Relaxed structures from a DFT study of these cases:
- Co on Si's site in PtSi (Pnma)
- Co on Pt's site in PtSi (Pnma)

They can include metastable forms and reference structures, such as a clean host or a free molecule. Learned potentials proposed many of the starting structures, and made any amorphous part.

A periodic cell (CoPt96Si95, net moment 1.2 μB), relaxed in PBEsol:
192
Lattice="-11.1608 10.8233 0 11.1608 10.8233 0 0 -10.8233 -11.8373" pbc="T T T"
Si 4.616 -4.499 -11.367
Si 4.616 -0.912 -11.367
Si -0.978 6.329 -11.368
Si -0.978 9.906 -11.368
Si -0.984 -8.127 -11.337
Si -0.988 -4.512 -11.342
Si -6.581 -0.901 -11.342
Si -0.988 -0.9 -11.342
Si -6.573 2.712 -11.343
Si -0.984 2.715 -11.337
Si 4.588 2.699 -11.343
Si 4.58 6.313 -11.342
Pt -2.803 -6.302 -10.714
Pt 2.778 -6.313 -10.702
Pt -2.806 -2.706 -10.721
Pt 2.787 -2.706 -10.705
Pt -8.394 0.905 -10.702
Pt -2.803 0.89 -10.714
Pt 2.778 0.901 -10.702
Pt 2.767 4.507 -10.702
Pt 2.742 8.117 -10.719
Pt 8.352 0.969 -10.636
Pt -2.809 4.443 -10.636
Pt -2.809 8.117 -10.647
Pt -0.01 -6.322 -10.02
Pt -5.609 -2.706 -10.025
Pt -0.008 -2.706 -10.022
Pt 5.57 -2.706 -10.024
Pt -5.601 0.908 -10.021
Pt -0.01 0.91 -10.02
Pt 5.56 0.89 -10.019
Pt -5.6 4.521 -10.019
Pt -0.018 4.531 -10.015
Pt 5.56 4.504 -10.021
Pt -0.022 8.117 -10.014
Pt -0.018 11.704 -10.015
Si -3.787 -4.507 -9.397
Si 1.804 -4.506 -9.38
Si -3.787 -0.905 -9.397
Si 1.804 -0.905 -9.38
Si 7.388 -0.885 -9.367
Si -9.366 2.708 -9.376
Si -3.785 2.665 -9.352
Si 1.795 2.704 -9.376
Si 7.376 2.747 -9.352
Si -3.773 6.296 -9.367
Si 1.789 6.316 -9.38
Si 1.789 9.919 -9.38
Si -1.795 -2.706 -8.398
Si 3.792 -2.706 -8.386
Si -7.385 0.906 -8.381
Si -1.792 0.912 -8.393
Si 3.781 0.899 -8.38
Si -7.38 4.513 -8.38
Si -1.799 4.489 -8.357
Si 3.776 4.506 -8.381
Si 9.368 4.5 -8.393
Si -1.799 8.117 -8.358
Si 3.766 8.117 -8.395
Si -1.799 11.746 -8.357
Pt -5.574 -0.897 -7.758
Pt 5.586 6.308 -7.758
Pt 0.024 -4.503 -7.742
Pt 0.024 -0.909 -7.742
Pt 5.6 -0.902 -7.74
Pt -5.57 2.703 -7.737
Pt 0.011 2.711 -7.74
Pt 5.591 2.709 -7.737
Pt -5.561 6.314 -7.74
Pt 0.011 6.319 -7.734
Pt 0.011 9.916 -7.734
Pt 0.011 13.524 -7.74
Pt -2.771 -0.879 -7.118
Pt 2.807 -0.908 -7.06
Pt -8.357 2.712 -7.055
Pt 2.804 2.699 -7.055
Pt -8.354 6.319 -7.06
Pt 2.805 6.313 -7.057
Pt 8.39 6.291 -7.118
Pt 2.805 9.922 -7.057
Pt -2.784 2.674 -7.028
Pt 8.377 2.738 -7.028
Pt -2.774 6.299 -7.035
Pt -2.774 9.936 -7.035
Si 0.991 -2.706 -6.399
Si -4.589 0.885 -6.402
Si 0.979 0.895 -6.413
Si 6.572 0.909 -6.412
Si -10.182 4.517 -6.413
Si -4.589 4.502 -6.412
Si 0.987 4.509 -6.415
Si 6.572 4.527 -6.402
Si -4.583 8.117 -6.419
Si 0.994 8.117 -6.414
Si 6.526 8.117 -6.448
Si 0.987 11.726 -6.415
Si -1.014 -0.937 -5.402
Si -6.576 2.704 -5.414
Si -1.001 2.689 -5.407
Si 4.585 2.708 -5.414
Si -6.569 6.309 -5.42
Si -0.991 6.31 -5.409
Si 4.599 6.312 -5.418
Si 10.147 6.349 -5.402
Si -6.569 9.926 -5.42
Si -0.991 9.925 -5.409
Si 4.599 9.923 -5.418
Si -1.001 13.546 -5.407
Pt 8.37 8.117 -4.989
Pt 2.768 0.892 -4.784
Pt -8.392 4.52 -4.784
Pt -2.81 4.472 -4.769
Pt 2.77 4.508 -4.784
Pt -8.352 8.117 -4.787
Pt -2.807 8.117 -4.775
Pt 2.781 8.117 -4.783
Pt 2.77 11.727 -4.784
Pt -2.81 11.763 -4.769
Pt -2.823 0.804 -4.742
Pt 8.338 4.608 -4.742
Pt 0.034 -2.706 -4.115
Pt -0.029 0.897 -4.1
Pt -5.599 4.507 -4.093
Pt -0.018 4.505 -4.094
Pt 5.564 4.493 -4.11
Pt -5.59 8.117 -4.096
Pt -0.01 8.117 -4.094
Pt 5.588 8.117 -4.118
Pt -5.599 11.728 -4.093
Pt -0.018 11.73 -4.094
Pt 5.564 11.742 -4.11
Pt -0.029 15.338 -4.1
Si 1.781 -0.917 -3.46
Si -3.774 2.653 -3.458
Si 1.797 2.701 -3.46
Si -9.38 6.328 -3.46
Si -3.78 6.301 -3.463
Si 1.806 6.314 -3.459
Si -3.78 9.934 -3.463
Si 1.806 9.921 -3.459
Si 1.797 13.534 -3.46
Si -3.774 13.582 -3.458
Si 7.578 6.53 -3.332
Si 7.578 9.705 -3.332
Si -1.801 4.497 -2.459
Si 3.794 4.514 -2.465
Si -7.38 8.117 -2.461
Si -1.798 8.117 -2.461
Si 3.812 8.117 -2.472
Co 9.188 8.117 -2.518
Si -7.385 11.727 -2.464
Si -1.801 11.738 -2.459
Si 3.794 11.721 -2.465
Si 3.776 15.331 -2.464
Si -1.802 0.841 -2.438
Si -1.802 15.394 -2.438
Pt 5.608 6.32 -1.859
Pt 5.608 9.915 -1.859
Pt 0.007 -0.885 -1.826
Pt 0.012 2.705 -1.82
Pt -5.565 6.31 -1.824
Pt 0.023 6.313 -1.823
Pt -5.565 9.925 -1.824
Pt 0.023 9.922 -1.823
Pt -5.561 13.543 -1.824
Pt 0.012 13.53 -1.82
Pt 5.6 13.515 -1.824
Pt 0.007 17.12 -1.826
Pt -2.769 2.696 -1.137
Pt 2.802 2.71 -1.14
Pt -2.771 6.309 -1.148
Pt 2.817 6.318 -1.142
Pt -8.353 9.925 -1.144
Pt -2.771 9.926 -1.148
Pt 2.817 9.917 -1.142
Pt -2.769 13.539 -1.137
Pt 2.802 13.525 -1.14
Pt 2.807 17.133 -1.144
Pt 8.323 10.012 -0.986
Pt -2.838 17.047 -0.986
Si 0.988 0.891 -0.506
Si -4.591 4.501 -0.506
Si 0.997 4.508 -0.503
Si -4.594 8.117 -0.507
Si 1.002 8.117 -0.503
Si 6.643 8.117 -0.536
Si -4.591 11.734 -0.506
Si 0.997 11.727 -0.503
Si 6.575 11.722 -0.489
Si -4.586 15.336 -0.489
Si 0.988 15.344 -0.506
Si 0.938 18.941 -0.541

A periodic cell (CoPt95Si96), relaxed in PBEsol:
192
Lattice="-11.1608 10.8233 0 11.1608 10.8233 0 0 -10.8233 -11.8373" pbc="T T T"
Si 4.604 -4.509 -11.353
Si 4.604 -0.903 -11.353
Si -0.99 -8.121 -11.337
Si -0.987 -4.511 -11.341
Si -6.574 -0.904 -11.341
Si -0.987 -0.9 -11.341
Si -6.571 2.704 -11.339
Si -0.99 2.709 -11.337
Si 4.59 2.708 -11.339
Si -0.994 6.32 -11.342
Si 4.587 6.316 -11.341
Si -0.994 9.915 -11.342
Pt -2.806 -6.311 -10.698
Pt 2.775 -6.307 -10.702
Pt -2.802 -2.706 -10.697
Pt 2.776 -2.706 -10.7
Pt -8.389 0.907 -10.701
Pt -2.806 0.899 -10.698
Pt 2.775 0.895 -10.702
Pt 8.355 0.903 -10.698
Pt -2.806 4.509 -10.698
Pt 2.772 4.505 -10.701
Pt -2.802 8.117 -10.694
Pt 2.775 8.117 -10.701
Pt -0.017 -6.316 -10.014
Pt -5.59 -2.706 -10.017
Pt -0.015 -2.706 -10.016
Pt 5.564 -2.706 -10.019
Pt -5.596 0.894 -10.014
Pt -0.017 0.905 -10.014
Pt 5.565 0.902 -10.02
Pt -5.596 4.509 -10.02
Pt -0.018 4.516 -10.015
Pt 5.565 4.517 -10.014
Pt -0.013 8.117 -10.011
Pt -0.018 11.719 -10.015
Si -3.779 -4.507 -9.37
Si 1.792 -4.508 -9.373
Si -3.779 -0.904 -9.37
Si 1.792 -0.904 -9.373
Si 7.38 -0.901 -9.374
Si -9.362 2.71 -9.376
Si -3.781 2.703 -9.376
Si 1.799 2.702 -9.376
Si 7.38 2.708 -9.376
Si -3.78 6.313 -9.374
Si 1.802 6.313 -9.375
Si 1.802 9.922 -9.375
Si -1.795 -2.706 -8.372
Si 3.778 -2.706 -8.38
Si -7.374 0.901 -8.377
Si -1.801 0.888 -8.372
Si 3.78 0.898 -8.381
Si -7.38 4.514 -8.381
Si -1.799 4.504 -8.374
Si 3.786 4.51 -8.377
Si 9.36 4.524 -8.372
Si -1.798 8.117 -8.374
Si 3.789 8.117 -8.376
Si -1.799 11.731 -8.374
Pt 0.004 -4.511 -7.735
Pt -5.556 -0.927 -7.73
Pt 0.004 -0.901 -7.735
Pt 5.593 -0.902 -7.743
Pt -5.566 2.702 -7.744
Pt 0.015 2.708 -7.739
Pt 5.595 2.71 -7.744
Pt -5.568 6.313 -7.743
Pt 0.018 6.316 -7.737
Pt 5.605 6.339 -7.73
Pt 0.018 9.919 -7.737
Pt 0.015 13.527 -7.739
Pt 2.797 -0.903 -7.054
Pt -8.356 2.71 -7.056
Pt -2.777 2.693 -7.051
Pt 2.805 2.702 -7.056
Pt 8.384 2.719 -7.051
Pt -8.363 6.315 -7.054
Pt -2.774 6.31 -7.052
Pt 2.813 6.312 -7.055
Pt -2.774 9.925 -7.052
Pt 2.813 9.923 -7.055
Pt -2.785 -0.93 -7.032
Pt 8.376 6.342 -7.032
Si 0.972 -2.706 -6.412
Si -4.595 0.895 -6.419
Si 0.972 0.893 -6.409
Si 6.57 0.904 -6.417
Si -10.188 4.519 -6.409
Si -4.591 4.508 -6.417
Si 0.992 4.509 -6.416
Si 6.566 4.517 -6.419
Si -4.591 8.117 -6.416
Si 1.002 8.117 -6.411
Si 6.679 8.117 -6.352
Si 0.992 11.726 -6.416
Si -1.063 -0.948 -5.378
Si -6.572 2.707 -5.42
Si -0.995 2.697 -5.417
Si 4.588 2.705 -5.42
Si -6.578 6.314 -5.421
Si -0.988 6.313 -5.417
Si 4.603 6.317 -5.422
Si 10.098 6.36 -5.378
Si -6.578 9.92 -5.421
Si -0.988 9.922 -5.417
Si 4.603 9.918 -5.422
Si -0.995 13.538 -5.417
Pt -2.819 0.876 -4.774
Pt 2.768 0.901 -4.782
Pt -8.393 4.511 -4.782
Pt -2.807 4.5 -4.78
Pt 2.777 4.51 -4.783
Pt 8.342 4.536 -4.774
Pt -8.408 8.117 -4.778
Pt -2.805 8.117 -4.78
Pt 2.803 8.117 -4.782
Co 8.372 8.117 -4.771
Pt -2.807 11.735 -4.78
Pt 2.777 11.725 -4.783
Pt -0.051 -2.706 -4.095
Pt -0.03 0.885 -4.1
Pt -5.6 4.512 -4.097
Pt -0.014 4.504 -4.096
Pt 5.568 4.502 -4.102
Pt -5.604 8.117 -4.098
Pt -0.005 8.117 -4.096
Pt 5.622 8.117 -4.113
Pt -5.6 11.723 -4.097
Pt -0.014 11.731 -4.096
Pt 5.568 11.733 -4.102
Pt -0.03 15.35 -4.1
Si 1.785 -0.902 -3.457
Si -3.782 2.695 -3.458
Si 1.797 2.705 -3.46
Si -9.375 6.313 -3.457
Si -3.782 6.311 -3.459
Si 1.809 6.317 -3.459
Si 7.433 6.419 -3.517
Si 7.433 9.816 -3.517
Si -3.782 9.924 -3.459
Si 1.809 9.918 -3.459
Si -3.782 13.54 -3.458
Si 1.797 13.529 -3.46
Si 9.256 8.117 -2.585
Si -1.81 0.897 -2.459
Si -1.798 4.508 -2.461
Si 3.793 4.515 -2.462
Si -7.387 8.117 -2.461
Si -1.796 8.117 -2.462
Si 3.812 8.117 -2.471
Si -7.385 11.725 -2.462
Si -1.798 11.727 -2.461
Si 3.793 11.72 -2.462
Si -1.81 15.338 -2.459
Si 3.776 15.333 -2.462
Pt 0.003 -0.908 -1.821
Pt 0.015 2.698 -1.824
Pt -5.567 6.316 -1.824
Pt 0.022 6.311 -1.824
Pt 5.631 6.316 -1.844
Pt -5.567 9.919 -1.824
Pt 0.022 9.923 -1.824
Pt 5.631 9.919 -1.844
Pt -5.565 13.53 -1.823
Pt 0.015 13.537 -1.824
Pt 5.595 13.528 -1.823
Pt 0.003 17.142 -1.821
Pt -2.774 2.707 -1.134
Pt 2.806 2.712 -1.139
Pt -2.773 6.314 -1.137
Pt 2.822 6.32 -1.142
Pt -8.362 9.923 -1.136
Pt -2.773 9.921 -1.137
Pt 2.822 9.915 -1.142
Pt 8.392 9.91 -1.141
Pt -2.774 13.528 -1.134
Pt 2.806 13.523 -1.139
Pt -2.768 17.148 -1.141
Pt 2.799 17.135 -1.136
Si 0.987 0.894 -0.501
Si -4.589 4.512 -0.499
Si 0.994 4.508 -0.502
Si -4.587 8.117 -0.499
Si 0.997 8.117 -0.502
Si 6.582 8.117 -0.502
Si -4.589 11.723 -0.499
Si 0.994 11.727 -0.502
Si 6.582 11.72 -0.51
Si -4.579 15.338 -0.51
Si 0.987 15.341 -0.501
Si 0.983 18.941 -0.5
